Relaxed crystal structures

InTi4N5 (R-3m), relaxed in r2SCAN:
{"group": "R-3m", "cell": {"a": 2.983, "c": 42.723}, "sites": [["In", "3a", 0, 0, 0], ["Ti", "6c", 0, 0, 0.1379], ["Ti", "6c", 0, 0, 0.2571], ["N", "3b", 0, 0, 0.5], ["N", "6c", 0, 0, 0.0543], ["N", "6c", 0, 0, 0.4408]]}

InTi4N5 (P-3m1), relaxed in r2SCAN:
{"group": "P-3m1", "cell": {"a": 3.034, "c": 26.441}, "sites": [["N", "1a", 0, 0, 0], ["Ti", "2d", "1/3", "2/3", 0.0457], ["N", "2d", "2/3", "1/3", 0.0915], ["Ti", "2c", 0, 0, 0.1377], ["N", "2d", "1/3", "2/3", 0.1831], ["Ti", "2d", "2/3", "1/3", 0.2286], ["N", "2c", 0, 0, 0.2743], ["Ti", "2d", "1/3", "2/3", 0.3238], ["N", "2d", "2/3", "1/3", 0.3603], ["In", "2d", "2/3", "1/3", 0.4445], ["N", "1b", 0, 0, 0.5]]}

InTi4N5 (P2/m), relaxed in r2SCAN:
{"group": "P2/m", "cell": {"a": 5.176, "b": 3.002, "c": 60.711, "beta": 90.1}, "sites": [["Ti", "1a", 0, 0, 0], ["Ti", "1e", 0.5, 0.5, 0], ["Ti", "2n", 0.1406, 0.5, 0.0386], ["Ti", "2m", 0.3195, 0, 0.0788], ["Ti", "2n", 0.8051, 0.5, 0.0773], ["Ti", "2m", -0.018, 0, 0.1218], ["Ti", "2n", 0.4693, 0.5, 0.1196], ["Ti", "2m", 0.6283, 0, 0.1591], ["Ti", "2m", 0.2791, 0, 0.1965], ["Ti", "2n", 0.7918, 0.5, 0.1984], ["Ti", "2m", -0.0621, 0, 0.2389], ["Ti", "2n", 0.4505, 0.5, 0.2408], ["Ti", "2n", 0.1003, 0.5, 0.2782], ["Ti", "2m", 0.2617, 0, 0.3179], ["Ti", "2n", 0.7471, 0.5, 0.3152], ["Ti", "2m", -0.0864, 0, 0.3591], ["Ti", "2n", 0.4128, 0.5, 0.36], ["N", "2m", 0.3208, 0, 0.0193], ["N", "2n", 0.8465, 0.5, 0.0186], ["N", "2m", -0.0081, 0, 0.0601], ["N", "2n", 0.4639, 0.5, 0.0626], ["N", "2m", 0.6505, 0, 0.0991], ["N", "2n", 0.1366, 0.5, 0.1001], ["N", "2m", 0.3249, 0, 0.1368], ["N", "2n", 0.7967, 0.5, 0.139], ["N", "2m", -0.0658, 0, 0.1814], ["N", "2n", 0.4623, 0.5, 0.1792], ["N", "2m", 0.6076, 0, 0.2191], ["N", "2n", 0.1218, 0.5, 0.2182], ["N", "2m", 0.2676, 0, 0.2582], ["N", "2n", 0.7953, 0.5, 0.2561], ["N", "2m", -0.0677, 0, 0.2983], ["N", "2n", 0.4051, 0.5, 0.3006], ["N", "2m", 0.5879, 0, 0.3374], ["N", "2n", 0.0815, 0.5, 0.338], ["N", "2m", 0.2503, 0, 0.3754], ["N", "2n", 0.75, 0.5, 0.3749], ["In", "2m", 0.2534, 0, 0.4135], ["In", "2n", 0.7537, 0.5, 0.4116], ["In", "2n", 0.7495, 0.5, 0.4841], ["In", "2m", 0.2488, 0, 0.4639]]}

InTi4N5 (P-3m1), relaxed in r2SCAN:
{"group": "P-3m1", "cell": {"a": 5.996, "c": 28.928}, "sites": [["Ti", "1a", 0, 0, 0], ["Ti", "3e", 0.5, 0, 0], ["Ti", "6i", 0.1672, 0.8328, 0.0836], ["Ti", "2d", "1/3", "2/3", 0.1674], ["Ti", "6i", 0.8334, 0.1666, 0.1671], ["Ti", "6i", 0.5028, 0.4972, 0.2509], ["Ti", "2d", "2/3", "1/3", 0.3399], ["Ti", "6i", 0.1646, 0.8354, 0.3349], ["N", "2d", "1/3", "2/3", 0.0417], ["N", "6i", 0.8388, 0.1612, 0.0404], ["N", "2c", 0, 0, 0.1251], ["N", "6i", 0.4944, 0.5056, 0.1261], ["N", "2d", "2/3", "1/3", 0.2086], ["N", "6i", 0.172, 0.828, 0.207], ["N", "2d", "1/3", "2/3", 0.2908], ["N", "6i", 0.8256, 0.1744, 0.2927], ["N", "2c", 0, 0, 0.369], ["N", "6i", 0.4965, 0.5035, 0.3702], ["In", "2c", 0, 0, 0.4451], ["In", "6i", 0.4996, 0.5004, 0.4458]]}

InTi4N5 (I4/m), relaxed in r2SCAN:
{"group": "I4/m", "cell": {"a": 6.874, "c": 4.304}, "sites": [["In", "2a", 0, 0, 0], ["Ti", "8h", 0.1936, 0.3964, 0], ["N", "8h", 0.3091, 0.1, 0], ["N", "2b", 0, 0, 0.5]]}

InTi4N5 (C2), relaxed in r2SCAN:
{"group": "C2", "cell": {"a": 5.193, "b": 8.998, "c": 28.94, "beta": 90}, "sites": [["Ti", "2a", 0, 0.3333, 0], ["Ti", "2a", 0, 0.6656, 0], ["Ti", "4c", 0.6774, -0.0024, 0.0832], ["Ti", "4c", 0.6566, 0.3378, 0.0831], ["Ti", "4c", 0.6666, 0.668, 0.0831], ["Ti", "4c", 0.3345, 0.001, 0.1658], ["Ti", "4c", 0.3343, 0.6683, 0.1658], ["Ti", "4c", 0.0101, 0.3338, 0.2475], ["Ti", "4c", -0.005, 0.6723, 0.2475], ["Ti", "4c", -0.0044, -0.0043, 0.2475], ["Ti", "4c", 0.6675, 0.0012, 0.3359], ["Ti", "4c", 0.6672, 0.3346, 0.336], ["Ti", "4c", 0.6674, 0.668, 0.336], ["N", "4c", 0.3486, 0.0008, 0.0428], ["N", "4c", 0.327, 0.327, 0.0424], ["N", "4c", 0.3269, 0.6748, 0.0429], ["N", "4c", -0.0136, 0.3337, 0.123], ["N", "4c", 0.0067, 0.6604, 0.123], ["N", "4c", 0.0066, 0.0069, 0.1233], ["N", "4c", 0.678, 0.3346, 0.2088], ["N", "4c", 0.6614, 0.6621, 0.2089], ["N", "4c", 0.6619, 0.0065, 0.2089], ["N", "4c", 0.3335, 0.001, 0.2908], ["N", "4c", 0.3337, 0.3343, 0.2914], ["N", "4c", 0.3338, 0.6677, 0.2908], ["N", "4c", 0.0005, 0.0013, 0.3696], ["N", "4c", 0.0001, 0.3345, 0.3695], ["N", "4c", 0.0006, 0.6676, 0.3695], ["In", "4c", -0.0002, 0.001, 0.4458], ["In", "4c", -0.0003, 0.3343, 0.4457], ["In", "4c", -0.0002, 0.6676, 0.4458]]}
